Relaxed structures: P-62m Pd2Ge(10-11) on Fm-3m CaO(100)

1 cell of Pd2Ge(10-11) on 4 of CaO(100), with [1-210] along [011]; the film is strained by +1.7% and +0.5% in the plane and −1.2% along its normal. The learned potential PET-MAD placed the film on the substrate, for up to three pairs of terminations. DFT then relaxed up to 6 Å on each side of the interface, with the rest of the substrate held and the rest of the film rigid, and the same atoms of each slab alone.

The interface (32 Ca, 12 Ge, 32 O and 24 Pd atoms), relaxed in r2SCAN+rVV10:
100
Lattice="-6.7783 0 0 -3.3892 -6.7783 0 0 0 43.2" pbc="T T F"
Ca -8.472 -5.087 6.792
Ca -5.083 -5.087 6.792
O -6.779 -3.392 6.823
O -3.39 -3.392 6.823
Ca -5.083 -1.698 6.792
Ca -1.694 -1.698 6.792
O -6.779 -0.003 6.823
O -3.39 -0.003 6.823
O -8.474 -5.084 9.168
O -5.085 -5.084 9.168
Ca -6.778 -3.39 9.158
Ca -3.389 -3.39 9.158
O -5.085 -1.695 9.168
O -1.695 -1.695 9.168
Ca -6.778 -0.001 9.158
Ca -3.389 -0.001 9.158
Ca -8.473 -5.084 11.55
Ca -5.084 -5.084 11.55
O -6.778 -3.389 11.55
O -3.389 -3.389 11.55
Ca -5.084 -1.695 11.55
Ca -1.695 -1.695 11.55
O -3.389 0 11.55
O 0 0 11.55
O -8.473 -5.084 13.946
O -5.084 -5.084 13.946
Ca -6.778 -3.389 13.946
Ca -3.389 -3.389 13.946
O -5.084 -1.695 13.946
O -1.695 -1.695 13.946
Ca -3.389 0 13.946
Ca 0 0 13.946
Ca -8.473 -5.084 16.343
Ca -5.084 -5.084 16.343
O -6.778 -3.389 16.343
O -3.389 -3.389 16.343
Ca -5.084 -1.695 16.343
Ca -1.695 -1.695 16.343
O -3.389 0 16.343
O 0 0 16.343
O -8.473 -5.084 18.739
O -5.084 -5.084 18.739
Ca -6.778 -3.389 18.739
Ca -3.389 -3.389 18.739
O -5.084 -1.695 18.739
O -1.695 -1.695 18.739
Ca -3.389 0 18.739
Ca 0 0 18.739
Ca -8.474 -5.074 21.119
Ca -5.093 -5.087 21.118
O -6.79 -3.384 21.131
O -3.389 -3.384 21.138
Ca -5.082 -1.7 21.111
Ca -1.702 -1.689 21.134
O -3.38 -0.003 21.139
O -0.018 -0.002 21.124
O -8.495 -5.063 23.406
O -5.108 -5.1 23.427
O -5.085 -1.698 23.386
Ca -10.094 -6.775 23.477
Ca -6.79 -3.384 23.519
Ca -3.416 -3.369 23.537
O -1.689 -1.691 23.548
Ca -3.461 -0.013 23.558
Pd -5.115 -5.324 25.574
Pd -1.436 -1.51 25.77
Pd -2.396 -4.172 26.332
Ge -3.269 -6.424 26.715
Ge -6.753 -3.92 26.664
Pd -7.46 -6.406 26.916
Ge -3.357 -2.085 27.309
Pd -5.819 -1.82 27.537
Pd -4.644 -4.353 28.092
Pd -1.719 -0.366 28.302
Pd -8.103 -3.175 28.691
Pd -9.194 -5.821 29.078
Ge -6.721 -5.537 29.349
Pd -4.056 -1.276 29.773
Ge -6.728 -1.234 29.809
Ge -3.343 -3.826 30.282
Pd -5.832 -3.475 30.455
Pd -4.673 -6.081 30.967
Pd -1.765 -2.169 31.283
Pd -8.029 -5.018 31.557
Pd -5.797 -0.783 32.075
Ge -3.342 -0.481 32.273
Ge -6.688 -3.035 32.738
Pd -4.083 -3.032 32.718
Ge -3.379 -5.537 33.182
Pd -5.901 -5.273 33.487
Pd -1.258 -1.07 33.811
Pd -8.53 -3.876 34.115
Pd -8.228 -6.581 34.645
Pd -5.738 -2.437 34.97
Ge -3.33 -2.152 35.151
Pd -4.063 -4.697 35.508
Ge -6.776 -4.594 35.835
Ge -6.826 -0.357 36.018
Pd -2.469 -0.03 36.088
Pd -8.032 -2.537 36.457

The strained slab of P-62m Pd2Ge(10-11) alone (12 Ge and 24 Pd atoms), relaxed in r2SCAN+rVV10:
36
Lattice="-6.7783 0 0 -3.3892 -6.7783 0 0 0 24" pbc="T T F"
Pd -5.215 -5.62 6.591
Pd -1.313 -1.665 6.913
Pd -2.443 -4.199 7.379
Ge -6.771 -3.895 7.393
Ge -9.969 -6.496 7.513
Pd -7.479 -6.418 7.829
Ge -3.356 -2.082 8.307
Pd -5.795 -1.839 8.488
Pd -4.727 -4.345 8.991
Pd -1.742 -0.325 9.263
Pd -8.048 -3.191 9.632
Pd -9.255 -5.795 9.945
Ge -6.77 -5.486 10.225
Ge -6.739 -1.207 10.732
Pd -4.079 -1.215 10.715
Ge -3.357 -3.804 11.173
Pd -5.831 -3.452 11.384
Pd -4.695 -6.052 11.88
Pd -1.787 -2.139 12.195
Pd -8.051 -4.988 12.47
Pd -5.818 -0.753 12.988
Ge -3.363 -0.452 13.185
Pd -4.105 -3.002 13.631
Ge -6.71 -3.005 13.65
Ge -3.401 -5.508 14.095
Pd -5.922 -5.243 14.399
Pd -1.279 -1.04 14.723
Pd -8.551 -3.846 15.028
Pd -8.25 -6.552 15.558
Pd -5.76 -2.407 15.882
Ge -3.352 -2.123 16.064
Pd -4.085 -4.668 16.421
Ge -6.797 -4.565 16.748
Ge -6.848 -0.327 16.931
Pd -2.49 0 17
Pd -1.275 -2.507 17.369

The interface (32 Ca, 12 Ge, 32 O and 24 Pd atoms), relaxed in r2SCAN+rVV10:
100
Lattice="-6.7783 0 0 -3.3892 -6.7783 0 0 0 43.2" pbc="T T F"
Ca -8.472 -5.087 6.734
Ca -5.083 -5.087 6.734
Ca -5.083 -1.698 6.734
Ca -1.694 -1.698 6.734
O -6.779 -3.392 6.765
O -3.39 -3.392 6.765
O -6.779 -0.003 6.765
O -3.39 -0.003 6.765
O -8.474 -5.084 9.11
O -5.085 -5.084 9.11
Ca -6.778 -3.39 9.1
Ca -3.389 -3.39 9.1
O -5.085 -1.695 9.11
O -1.695 -1.695 9.11
Ca -6.778 -0.001 9.1
Ca -3.389 -0.001 9.1
Ca -8.473 -5.084 11.492
Ca -5.084 -5.084 11.492
O -6.778 -3.389 11.492
O -3.389 -3.389 11.492
Ca -5.084 -1.695 11.492
Ca -1.695 -1.695 11.492
O -3.389 0 11.492
O 0 0 11.492
O -8.473 -5.084 13.889
O -5.084 -5.084 13.889
Ca -6.778 -3.389 13.889
Ca -3.389 -3.389 13.889
O -5.084 -1.695 13.889
O -1.695 -1.695 13.889
Ca -3.389 0 13.889
Ca 0 0 13.889
Ca -8.473 -5.084 16.285
Ca -5.084 -5.084 16.285
O -6.778 -3.389 16.285
O -3.389 -3.389 16.285
Ca -5.084 -1.695 16.285
Ca -1.695 -1.695 16.285
O -3.389 0 16.285
O 0 0 16.285
O -8.473 -5.084 18.682
O -5.084 -5.084 18.682
Ca -6.778 -3.389 18.682
Ca -3.389 -3.389 18.682
O -5.084 -1.695 18.682
O -1.695 -1.695 18.682
Ca -3.389 0 18.682
Ca 0 0 18.682
O -6.776 -6.771 21.065
O -3.389 -6.772 21.084
Ca -8.478 -5.085 21.061
Ca -5.079 -5.075 21.074
O -6.761 -3.393 21.082
O -3.403 -3.393 21.074
Ca -5.086 -1.699 21.062
Ca -1.685 -1.691 21.055
O -1.676 -1.691 23.317
Ca -6.772 -6.761 23.409
O -8.484 -5.087 23.357
O -5.059 -1.704 23.388
O -5.108 -5.071 23.477
Ca -6.843 -3.375 23.484
Ca -3.315 -3.391 23.459
Ca -6.782 -0.009 23.508
Pd -4.8 -1.829 25.52
Pd -5.234 -4.965 25.731
Ge -2.891 -5.121 26.517
Ge -2.947 -0.434 26.451
Pd -0.419 -0.61 26.721
Ge -6.406 -3.03 26.964
Pd -2.198 -2.816 27.099
Pd -7.454 -5.231 27.603
Pd -4.776 -1.308 28.111
Pd -4.498 -4.207 28.306
Pd -2.14 -0.098 28.846
Ge -9.842 -6.652 29.156
Pd -7.157 -2.384 29.403
Ge -3.01 -2.344 29.453
Ge -6.425 -4.89 30.049
Pd -8.911 -4.577 30.083
Pd -4.336 -0.339 30.703
Pd -4.834 -3.188 30.962
Pd -4.357 -6.054 31.28
Pd -2.108 -1.851 31.728
Ge -6.407 -1.496 31.943
Pd -7.114 -4.069 32.421
Ge -3.007 -4.077 32.425
Ge -6.427 -6.599 32.905
Pd -8.923 -6.269 33.163
Pd -4.329 -2.099 33.505
Pd -4.781 -4.973 33.882
Pd -0.976 -0.971 34.117
Pd -2.037 -3.444 34.633
Ge -6.372 -3.233 34.884
Pd -7.17 -5.667 35.251
Ge -2.884 -5.574 35.593
Ge -3.077 -1.396 35.71
Pd -5.527 -1.086 35.796
Pd -4.302 -3.593 36.212
Pd -4.907 -6.466 36.506

The strained slab of P-62m Pd2Ge(10-11) alone (12 Ge and 24 Pd atoms), relaxed in r2SCAN+rVV10:
36
Lattice="-6.7783 0 0 -3.3892 -6.7783 0 0 0 24" pbc="T T F"
Pd -4.315 -2.712 6.584
Pd -5.506 -5.233 7.004
Ge -3.078 -4.933 7.044
Ge -3.011 -0.686 7.261
Pd -0.326 -0.587 7.539
Ge -6.401 -3.126 7.937
Pd -2.029 -2.868 8.095
Pd -7.883 -5.513 8.418
Pd -4.811 -1.44 8.953
Pd -4.334 -4.244 9.282
Pd -2.153 -0.033 9.603
Ge -9.813 -6.561 9.899
Pd -7.138 -2.289 10.345
Ge -2.973 -2.278 10.342
Ge -6.4 -4.846 10.839
Pd -8.856 -4.53 10.988
Pd -4.317 -0.307 11.525
Pd -4.819 -3.163 11.817
Pd -4.343 -6.028 12.135
Pd -2.093 -1.826 12.583
Ge -6.393 -1.47 12.798
Ge -2.992 -4.052 13.28
Pd -7.099 -4.044 13.276
Ge -6.412 -6.574 13.76
Pd -8.908 -6.243 14.018
Pd -4.314 -2.074 14.36
Pd -4.766 -4.947 14.737
Pd -0.961 -0.945 14.972
Pd -2.022 -3.418 15.488
Ge -6.358 -3.208 15.739
Pd -7.155 -5.641 16.106
Ge -2.869 -5.548 16.448
Ge -3.062 -1.37 16.565
Pd -5.512 -1.06 16.651
Pd -4.287 -3.567 17.067
Pd -4.892 -6.44 17.361

The interface (32 Ca, 12 Ge, 32 O and 24 Pd atoms), relaxed in r2SCAN+rVV10:
100
Lattice="-6.7783 0 0 -3.3892 -6.7783 0 0 0 43.2" pbc="T T F"
Ca -8.472 -5.087 6.923
Ca -5.083 -5.087 6.923
Ca -5.083 -1.698 6.923
Ca -1.694 -1.698 6.923
O -6.779 -3.392 6.954
O -3.39 -3.392 6.954
O -6.779 -0.003 6.954
O -3.39 -0.003 6.954
O -8.474 -5.084 9.299
O -5.085 -5.084 9.299
Ca -6.778 -3.39 9.289
Ca -3.389 -3.39 9.289
O -5.085 -1.695 9.299
O -1.695 -1.695 9.299
Ca -6.778 -0.001 9.289
Ca -3.389 -0.001 9.289
Ca -8.473 -5.084 11.681
Ca -5.084 -5.084 11.681
O -6.778 -3.389 11.681
O -3.389 -3.389 11.681
Ca -5.084 -1.695 11.681
Ca -1.695 -1.695 11.681
O -3.389 0 11.681
O 0 0 11.681
O -8.473 -5.084 14.077
O -5.084 -5.084 14.077
Ca -6.778 -3.389 14.077
Ca -3.389 -3.389 14.077
O -5.084 -1.695 14.077
O -1.695 -1.695 14.077
Ca -3.389 0 14.077
Ca 0 0 14.077
Ca -8.473 -5.084 16.474
Ca -5.084 -5.084 16.474
O -6.778 -3.389 16.474
O -3.389 -3.389 16.474
Ca -5.084 -1.695 16.474
Ca -1.695 -1.695 16.474
O -3.389 0 16.474
O 0 0 16.474
O -8.473 -5.084 18.87
O -5.084 -5.084 18.87
Ca -6.778 -3.389 18.87
Ca -3.389 -3.389 18.87
O -5.084 -1.695 18.87
O -1.695 -1.695 18.87
Ca -3.389 0 18.87
Ca 0 0 18.87
Ca -8.456 -5.105 21.234
Ca -5.084 -5.109 21.232
O -3.366 -3.383 21.23
O -6.782 -3.376 21.28
Ca -5.083 -1.687 21.263
Ca -1.674 -1.686 21.262
O -6.781 -0.02 21.282
O -3.368 -0.023 21.281
O -8.461 -5.091 23.513
O -5.094 -5.1 23.504
Ca -3.392 -3.494 23.517
O -5.037 -1.705 23.577
Ca -6.799 -6.701 23.71
Ca -6.74 -3.437 23.685
Ca -10.104 -6.736 23.787
O -1.637 -1.716 23.789
Pd -4.363 -2.011 25.786
Ge -1.903 -1.878 25.753
Ge -5.108 -4.361 26.209
Pd -2.575 -4.292 26.378
Pd -4.372 -6.622 26.897
Ge -5.333 -0.095 26.972
Pd -6.734 -2.467 27.146
Pd -7.014 -5.17 27.641
Pd -3.248 -1.147 28.098
Pd -4.382 -3.669 28.499
Ge -1.827 -3.433 28.707
Ge -5.243 -5.921 29.182
Pd -9.396 -5.84 29.2
Ge -5.254 -1.723 29.706
Pd -0.912 -1.386 29.766
Pd -6.578 -3.973 30.337
Pd -3.678 -0.025 30.621
Pd -3.182 -2.918 30.968
Pd -4.335 -5.513 31.445
Ge -8.628 -5.136 31.632
Pd -5.912 -0.98 32.087
Ge -1.87 -0.979 32.083
Ge -5.249 -3.504 32.647
Pd -7.731 -3.142 32.875
Pd -6.596 -5.761 33.224
Pd -3.601 -1.885 33.602
Pd -3.139 -4.666 33.833
Pd -0.907 -0.382 34.214
Ge -5.174 -0.135 34.588
Pd -5.96 -2.556 35.009
Ge -1.674 -2.463 35.303
Ge -5.244 -5.108 35.498
Pd -7.684 -4.739 35.605
Pd -3.116 -0.503 35.959
Pd -3.655 -3.372 36.263
Pd -3.166 -6.151 36.472

The strained slab of P-62m Pd2Ge(10-11) alone (12 Ge and 24 Pd atoms), relaxed in r2SCAN+rVV10:
36
Lattice="-6.7783 0 0 -3.3892 -6.7783 0 0 0 24" pbc="T T F"
Pd -4.187 -2.043 6.641
Ge -1.784 -2.012 6.939
Ge -5.108 -4.271 6.989
Pd -2.583 -4.354 7.236
Ge -5.24 -0.043 7.686
Pd -4.325 -6.566 7.752
Pd -6.474 -2.336 8.165
Pd -6.948 -5.101 8.486
Pd -3.177 -1.087 8.942
Pd -4.288 -3.697 9.363
Ge -1.769 -3.452 9.547
Pd -9.309 -5.906 10.029
Ge -5.175 -5.923 10.019
Ge -5.188 -1.73 10.559
Pd -0.874 -1.398 10.634
Pd -6.502 -3.974 11.197
Pd -3.609 -0.021 11.482
Pd -3.114 -2.909 11.818
Pd -4.267 -5.504 12.295
Ge -8.56 -5.127 12.482
Pd -5.844 -0.971 12.937
Ge -1.802 -0.971 12.933
Ge -5.181 -3.495 13.496
Pd -7.663 -3.133 13.725
Pd -6.529 -5.753 14.074
Pd -3.533 -1.877 14.452
Pd -3.071 -4.657 14.683
Pd -0.839 -0.373 15.063
Ge -5.106 -0.127 15.438
Pd -5.892 -2.547 15.859
Ge -1.606 -2.454 16.153
Ge -5.176 -5.1 16.348
Pd -7.616 -4.731 16.455
Pd -3.048 -0.494 16.809
Pd -3.587 -3.363 17.113
Pd -3.098 -6.142 17.322
